Relaxed structures from a DFT study of In(acac)3 adsorbed on bare β-Ga2O3(010)

They can include metastable forms and reference structures, such as a clean host or a free molecule. Learned potentials proposed many of the starting structures, and made any amorphous part.

A slab (C15Ga72H21InO114), relaxed in r2SCAN+rVV10 with the first 60 atoms held:
223
Lattice="14.7104 0 0 -4.4115 14.0154 0 0 0 32" pbc="T T F"
O 10.529 1.025 5.001
O 0.819 1.221 5.014
O 5.479 1.308 5.036
O 12.677 3.371 5.035
O 2.627 3.458 5.014
O 7.628 3.654 5
O -0.749 5.696 5.001
O 4.252 5.893 5.014
O 8.912 5.98 5.036
O 1.399 8.043 5.035
O 6.06 8.13 5.014
O 11.061 8.326 5
O 2.684 10.368 5.001
O 7.685 10.564 5.014
O -2.365 10.651 5.036
O 4.832 12.714 5.035
O 9.493 12.801 5.014
O -0.217 12.998 5
Ga 7.073 2.058 5.366
Ga -0.6 2.213 5.404
Ga 4.045 2.466 5.404
Ga 11.083 2.62 5.366
Ga 10.506 6.73 5.366
Ga 2.833 6.885 5.404
Ga 7.478 7.138 5.404
Ga -0.194 7.292 5.366
Ga -0.771 11.402 5.366
Ga 6.266 11.557 5.404
Ga 10.911 11.809 5.404
Ga 3.239 11.964 5.366
Ga 9.795 0.164 6.471
Ga 1.655 0.593 6.488
Ga 1.79 4.086 6.488
Ga 8.361 4.515 6.47
Ga -1.482 4.836 6.471
Ga 5.088 5.264 6.488
Ga 5.223 8.758 6.488
Ga 11.794 9.187 6.47
Ga 1.95 9.508 6.471
Ga 8.521 9.936 6.488
Ga 8.656 13.43 6.488
Ga 0.517 13.858 6.47
O 8.092 1.125 6.574
O 10.064 3.553 6.574
O 11.525 5.797 6.574
O -1.213 8.225 6.574
O 0.247 10.469 6.574
O 2.22 12.897 6.574
O 3.432 1.175 6.684
O 13.146 1.251 6.723
O 5.011 3.428 6.723
O 0.014 3.504 6.684
O 6.865 5.846 6.684
O 1.868 5.923 6.723
O 8.444 8.1 6.723
O 3.447 8.176 6.684
O 10.298 10.518 6.684
O 5.301 10.595 6.723
O -2.834 12.771 6.723
O 6.88 12.847 6.684
O 10.488 1.124 8.047
O 11.089 8.231 8.043
O 5.634 1.104 8.11
O 0.903 1.195 8.099
O 2.535 3.473 8.118
O 7.661 3.565 8.056
O 12.522 3.575 8.136
O -0.804 5.784 8.094
O 9.058 5.792 8.111
O 4.32 5.886 8.077
O 5.98 8.144 8.09
O 1.234 8.223 8.14
O -2.206 10.454 8.134
O 2.642 10.456 8.062
O 7.765 10.565 8.082
O 9.415 12.825 8.104
O -0.173 12.893 8.06
O 4.678 12.908 8.121
Ga 7.385 1.758 8.189
Ga 13.982 2.226 8.223
Ga 4.17 2.468 8.236
Ga 10.771 2.931 8.2
Ga 10.817 6.418 8.176
Ga 7.611 7.146 8.239
Ga -0.53 7.588 8.213
Ga -0.442 11.087 8.201
Ga 6.125 11.556 8.247
Ga -3.662 11.828 8.233
Ga 2.924 12.265 8.191
Ga 2.678 6.861 8.252
Ga 9.824 0.157 9.54
Ga 8.329 4.547 9.543
Ga 11.762 9.195 9.52
Ga 0.508 13.873 9.543
Ga 1.723 0.57 9.605
Ga -1.471 4.826 9.636
Ga 5.123 5.252 9.571
Ga 5.18 8.765 9.6
Ga 1.991 9.466 9.553
Ga 8.555 9.942 9.586
Ga 8.602 13.461 9.62
O 8.18 1.132 9.695
O 3.474 1.21 9.664
O 13.264 1.253 9.695
O -0.009 3.445 9.672
O 4.881 3.44 9.713
O 9.97 3.575 9.704
Ga 1.761 4.057 9.684
O 11.606 5.838 9.69
O 2.025 5.872 9.745
O 6.872 5.904 9.656
O 3.424 8.117 9.67
O 8.276 8.137 9.731
O -1.315 8.218 9.744
O 0.349 10.448 9.714
O 5.479 10.571 9.747
O 10.328 10.574 9.665
O -2.945 12.774 9.737
O 6.861 12.802 9.666
O 2.131 12.864 9.712
O 10.619 1.155 11.021
O 10.898 8.316 11.048
O 5.695 1.146 11.092
O 7.5 3.594 11.075
O 9.049 5.852 11.069
O 2.82 10.418 11.088
O -0.319 12.908 11.069
O 4.672 12.863 11.107
O 0.954 1.177 11.179
Ga 13.964 2.221 11.207
O 12.499 3.574 11.172
O -0.687 5.733 11.165
O 4.443 5.881 11.192
O 1.224 8.14 11.154
O 5.878 8.146 11.226
O -2.184 10.587 11.181
O 7.897 10.578 11.217
Ga -3.702 11.823 11.249
O 9.386 12.812 11.179
Ga 7.468 1.751 11.316
Ga 4.22 2.479 11.3
Ga 10.74 2.977 11.318
O 2.513 3.393 11.268
Ga 10.822 6.458 11.262
Ga 2.694 6.779 11.335
Ga 7.569 7.18 11.314
Ga -0.373 11.081 11.318
Ga 6.184 11.559 11.334
Ga 2.911 12.266 11.315
Ga -0.557 7.547 11.355
Ga 9.759 0.16 12.352
Ga 8.474 4.579 12.372
Ga 5.483 4.946 12.363
Ga 4.85 9.095 12.416
Ga -2.806 9.223 12.362
Ga 1.851 9.445 12.4
Ga 8.917 9.594 12.372
Ga 0.649 13.873 12.362
Ga 1.947 0.604 12.583
O -0.057 3.442 12.632
Ga 13.095 4.848 12.633
O 3.671 1.039 12.744
O 13.198 1.278 12.687
Ga 1.632 4.202 12.71
O 11.583 5.872 12.734
O 6.76 13.009 12.685
Ga 8.533 13.494 12.671
O 8.301 1.095 12.784
O 4.981 3.339 12.766
O 9.851 3.551 12.798
O 7.043 5.728 12.77
O 2.089 5.891 12.803
O 8.337 8.023 12.788
O -1.386 8.277 12.801
O 3.284 8.317 12.815
O 10.485 10.388 12.781
O 0.441 10.451 12.807
O 5.466 10.666 12.807
O 2.054 12.877 12.79
O -3.062 12.838 12.882
O -0.575 5.751 14.055
O 0.968 0.611 14.211
O 12.509 3.65 14.245
C -3.662 13.207 14.165
H 9.502 11.729 14.315
C 9.574 12.813 14.289
In -0.55 2.196 14.357
O 1.732 3.394 14.488
H 3.435 5.46 14.64
H 4.294 3.921 14.781
C -1.137 6.149 15.119
H -0.688 8.191 15.067
H -1.788 12.838 15.144
H 10.125 3.336 15.198
H -2.918 11.468 15.181
H 7.096 12.062 15.151
C 11.989 4.279 15.27
C 3.62 4.605 15.306
C -2.835 12.553 15.255
C 8.728 13.421 15.296
C 2.318 3.922 15.52
O 13.147 0.626 15.582
C 12.456 5.506 15.698
H 0.547 7.209 15.835
C -0.532 7.355 15.757
C 7.687 12.551 15.933
C 10.888 3.552 15.952
H 4.057 4.949 16.24
H -3.191 12.88 16.234
H 11.267 2.591 16.311
O -0.367 2.888 16.352
H 8.166 11.764 16.52
H 11.988 5.962 16.559
H 7.032 13.145 16.566
H -0.956 7.58 16.734
C 1.753 3.892 16.788
H 10.466 4.115 16.783
C 0.465 3.446 17.123
H 2.331 4.342 17.582
C -0.037 3.668 18.521
H -0.893 4.346 18.47
H -0.404 2.723 18.924
H 0.718 4.088 19.181

A slab (C15Ga72H21InO114), relaxed in r2SCAN+rVV10 with the first 60 atoms held:
223
Lattice="14.7104 0 0 -4.4115 14.0154 0 0 0 32" pbc="T T F"
O 10.529 1.025 5.001
O 0.819 1.221 5.014
O 5.479 1.308 5.036
O 12.677 3.371 5.035
O 2.627 3.458 5.014
O 7.628 3.654 5
O -0.749 5.696 5.001
O 4.252 5.893 5.014
O 8.912 5.98 5.036
O 1.399 8.043 5.035
O 6.06 8.13 5.014
O 11.061 8.326 5
O 2.684 10.368 5.001
O 7.685 10.564 5.014
O -2.365 10.651 5.036
O 4.832 12.714 5.035
O 9.493 12.801 5.014
O -0.217 12.998 5
Ga 7.073 2.058 5.366
Ga -0.6 2.213 5.404
Ga 4.045 2.466 5.404
Ga 11.083 2.62 5.366
Ga 10.506 6.73 5.366
Ga 2.833 6.885 5.404
Ga 7.478 7.138 5.404
Ga -0.194 7.292 5.366
Ga -0.771 11.402 5.366
Ga 6.266 11.557 5.404
Ga 10.911 11.809 5.404
Ga 3.239 11.964 5.366
Ga 9.795 0.164 6.471
Ga 1.655 0.593 6.488
Ga 1.79 4.086 6.488
Ga 8.361 4.515 6.47
Ga -1.482 4.836 6.471
Ga 5.088 5.264 6.488
Ga 5.223 8.758 6.488
Ga 11.794 9.187 6.47
Ga 1.95 9.508 6.471
Ga 8.521 9.936 6.488
Ga 8.656 13.43 6.488
Ga 0.517 13.858 6.47
O 8.092 1.125 6.574
O 10.064 3.553 6.574
O 11.525 5.797 6.574
O -1.213 8.225 6.574
O 0.247 10.469 6.574
O 2.22 12.897 6.574
O 3.432 1.175 6.684
O 13.146 1.251 6.723
O 5.011 3.428 6.723
O 0.014 3.504 6.684
O 6.865 5.846 6.684
O 1.868 5.923 6.723
O 8.444 8.1 6.723
O 3.447 8.176 6.684
O 10.298 10.518 6.684
O 5.301 10.595 6.723
O -2.834 12.771 6.723
O 6.88 12.847 6.684
O 10.476 1.125 8.048
O 5.623 1.114 8.126
O 0.908 1.197 8.114
O 2.547 3.468 8.086
O 7.66 3.567 8.059
O 12.517 3.573 8.107
O -0.778 5.784 8.054
O 9.071 5.795 8.127
O 4.335 5.882 8.089
O 5.991 8.138 8.083
O 1.259 8.23 8.121
O 11.106 8.243 8.073
O -2.206 10.461 8.14
O 2.651 10.459 8.061
O 7.772 10.543 8.116
O 9.4 12.821 8.108
O -0.17 12.898 8.055
O 4.673 12.907 8.121
Ga 7.379 1.759 8.187
Ga 13.985 2.204 8.225
Ga 4.176 2.469 8.248
Ga 10.761 2.93 8.195
Ga 10.829 6.434 8.195
Ga 2.705 6.876 8.241
Ga 7.627 7.15 8.245
Ga -0.499 7.591 8.175
Ga -0.447 11.092 8.201
Ga -3.672 11.821 8.221
Ga 2.917 12.269 8.197
Ga 6.135 11.545 8.252
Ga 9.795 0.149 9.53
Ga 8.327 4.546 9.548
Ga -1.464 4.801 9.534
Ga 0.484 13.876 9.55
Ga 1.747 4.084 9.596
Ga 5.13 5.253 9.597
Ga 5.214 8.765 9.596
Ga 11.787 9.205 9.578
Ga 2.005 9.474 9.552
Ga 8.583 13.454 9.625
Ga 1.679 0.595 9.665
O 8.154 1.133 9.702
O 3.437 1.228 9.686
O 13.25 1.249 9.685
O -0.009 3.44 9.658
O 4.831 3.449 9.748
O 9.965 3.569 9.702
O 11.63 5.831 9.713
O 2.047 5.89 9.736
O 6.888 5.898 9.67
O 3.455 8.123 9.673
O 8.292 8.135 9.738
O -1.285 8.208 9.684
Ga 8.556 9.948 9.664
O 0.361 10.451 9.706
O 5.447 10.576 9.748
O 10.324 10.578 9.665
O -2.967 12.791 9.708
O 6.834 12.803 9.671
O 2.124 12.88 9.714
O 10.583 1.125 11.008
O -0.32 12.88 11.035
O 5.64 1.153 11.119
O 7.494 3.592 11.091
O 12.49 3.569 11.064
O -0.581 5.722 11.051
O 9.092 5.851 11.119
O 1.269 8.176 11.084
O 11 8.265 11.115
O 2.822 10.436 11.109
O 4.633 12.859 11.135
O 2.409 3.448 11.228
O 4.451 5.882 11.227
Ga -0.497 7.559 11.246
O 5.9 8.147 11.229
O -2.175 10.482 11.16
Ga -3.704 11.824 11.187
O 9.338 12.853 11.219
O 0.899 1.199 11.262
Ga 7.412 1.744 11.316
Ga 13.909 2.162 11.269
Ga 4.117 2.469 11.337
Ga 10.734 2.931 11.301
Ga 10.864 6.44 11.315
Ga 2.749 6.829 11.324
Ga 7.637 7.221 11.333
O 7.819 10.606 11.253
Ga -0.405 11.061 11.303
Ga 6.143 11.573 11.339
Ga 2.858 12.286 11.334
Ga 9.714 0.166 12.363
Ga 1.375 4.41 12.397
Ga 8.486 4.555 12.387
Ga 13.112 4.816 12.373
Ga 5.491 4.92 12.399
Ga 4.829 9.105 12.372
Ga 1.831 9.448 12.388
Ga 0.551 13.873 12.367
Ga -2.768 9.169 12.47
O 10.396 10.507 12.58
Ga 8.422 13.674 12.598
Ga 1.803 0.473 12.694
O 3.544 1.007 12.703
O 12.999 1.411 12.661
O -1.28 8.173 12.719
Ga 8.669 9.811 12.681
O -2.966 12.721 12.718
O 6.713 13.022 12.744
O 8.271 1.123 12.787
O 4.873 3.351 12.795
O 9.913 3.575 12.784
O -0.202 3.673 12.84
O 7.057 5.706 12.802
O 11.714 5.825 12.802
O 1.983 5.987 12.79
O 8.415 8.074 12.759
O 3.275 8.315 12.79
O 0.43 10.461 12.808
O 5.462 10.653 12.832
O 1.987 12.902 12.807
O 1.161 1.206 14.31
In 10.981 11.614 14.343
O 9.395 13.22 14.268
O -2.907 9.559 14.449
O 8.704 10.465 14.532
H -2.162 7.101 14.681
H 7.267 8.21 14.656
H 6.247 9.63 14.905
H 1.045 11.926 14.873
O -1.706 12.065 15.035
H 6.967 13.229 15.135
C 0.459 1.636 15.26
H 0.289 3.723 15.322
C -1.99 9.113 15.297
C 8.966 13.902 15.32
C 7.019 9.006 15.371
C -0.838 11.307 15.546
C -2.097 7.666 15.615
C 8.225 9.852 15.564
H 1.922 3.132 15.67
C 14.033 0.99 15.808
C 0.863 2.952 15.847
C -1.029 9.926 15.838
C 0.494 11.923 15.824
C 7.696 13.424 15.927
H 0.375 12.959 16.14
H -1.262 7.317 16.218
H 11.675 7.497 16.155
H 6.657 8.585 16.306
H -0.273 9.448 16.446
O 10.554 11.57 16.422
H 7.876 12.46 16.414
H 1.072 11.36 16.554
H 11.706 0.111 16.654
H 13.579 1.481 16.657
C 8.798 9.992 16.829
H 0.63 3.019 16.908
C 9.892 10.797 17.185
H 8.335 9.431 17.627
H 11.378 10.446 18.649
C 10.347 10.805 18.615
H 10.359 11.834 18.98
H 9.726 10.19 19.262

The free adsorbate (C15H21InO6), relaxed in r2SCAN+rVV10:
43
C15H21InO6
In 0.089 0.058 0.036
C 1.264 -4.048 -1.135
C 0.444 -2.95 -0.518
O 0.968 -1.793 -0.581
C -0.79 -3.27 0.064
C -1.671 -2.382 0.697
C -2.944 -2.918 1.289
O -1.505 -1.129 0.836
H 1.432 -3.812 -2.187
H 0.793 -5.024 -1.051
H 2.244 -4.071 -0.655
H -1.087 -4.308 0.032
H -2.967 -2.677 2.353
H -3.792 -2.406 0.83
H -3.052 -3.992 1.156
C -2.554 3.561 0.609
C -1.898 2.405 -0.091
O -0.977 1.833 0.573
C -2.329 2.057 -1.378
C -1.817 1.028 -2.18
C -2.389 0.823 -3.554
O -0.886 0.221 -1.865
H -3.314 4.046 0.001
H -3.002 3.202 1.537
H -1.788 4.287 0.887
H -3.126 2.652 -1.801
H -3.181 1.53 -3.792
H -1.586 0.912 -4.288
H -2.774 -0.196 -3.629
C 2.661 0.372 3.626
C 2.226 0.541 2.198
O 1.079 0.062 1.931
C 3.083 1.19 1.299
C 2.837 1.44 -0.057
C 3.881 2.155 -0.868
O 1.79 1.118 -0.704
H 1.926 0.85 4.278
H 2.66 -0.691 3.874
H 3.646 0.79 3.82
H 4.029 1.535 1.693
H 4.759 2.421 -0.284
H 3.44 3.056 -1.298
H 4.176 1.518 -1.703
